Relaxed point defects in TiPt5Ge (P4/mmm)

Each is one defect in a periodic cell, named by the atoms that it adds and removes. Nearby atoms may have rearranged, and its site needn't be the most stable one. Unless it was free, the lattice is the bulk crystal's, which may come from another functional.

One Pt vacancy (Ge8Pt39Ti8), relaxed in r2SCAN:
55
Lattice="0 -7.9517 6.952 -7.9517 0 6.952 -15.9034 -15.9034 13.904" pbc="T T T"
Ge -1.988 -1.988 3.476
Pt -1.984 -3.981 5.04
Pt -3.981 -1.984 5.04
Pt -5.964 -5.964 6.952
Pt -1.991 -5.964 6.952
Pt -5.964 -1.991 6.952
Pt -7.947 -9.943 8.864
Pt -3.981 -9.943 8.864
Pt -9.943 -7.947 8.864
Pt -5.964 -7.948 8.863
Pt -7.948 -5.964 8.863
Pt -9.943 -3.981 8.864
Ge -9.94 -9.94 10.428
Ge -5.964 -9.94 10.428
Ge -9.94 -5.964 10.428
Pt -9.943 -11.933 11.992
Pt -5.964 -11.931 11.993
Pt -11.933 -9.943 11.992
Pt -7.947 -9.936 11.992
Pt -9.936 -7.947 11.992
Pt -11.931 -5.964 11.993
Pt -5.964 -7.918 12.067
Pt -7.918 -5.964 12.067
Ti -15.883 -15.883 13.904
Ti -11.948 -15.883 13.904
Pt -9.937 -13.915 13.904
Ti -15.883 -11.948 13.904
Ti -11.948 -11.948 13.904
Ti -7.954 -11.926 13.904
Pt -13.915 -9.937 13.904
Pt -9.94 -9.94 13.904
Ti -11.926 -7.954 13.904
Pt -13.915 -15.87 15.741
Pt -15.87 -13.915 15.741
Pt -11.961 -13.915 15.741
Pt -13.915 -11.961 15.741
Pt -15.898 -17.888 15.816
Pt -11.933 -17.888 15.816
Pt -17.888 -15.898 15.816
Pt -17.888 -11.933 15.816
Ge -13.915 -13.915 17.341
Ge -13.915 -17.891 17.38
Ge -17.891 -13.915 17.38
Pt -15.898 -17.895 18.944
Pt -17.895 -15.898 18.944
Pt -13.915 -15.9 18.945
Pt -15.9 -13.915 18.945
Pt -13.915 -19.913 19.019
Pt -19.913 -13.915 19.019
Ti -19.877 -19.877 20.856
Pt -17.891 -17.891 20.856
Ti -15.905 -15.905 20.856
Pt -19.883 -21.867 22.767
Pt -21.867 -19.883 22.767
Ge -21.867 -21.867 24.371
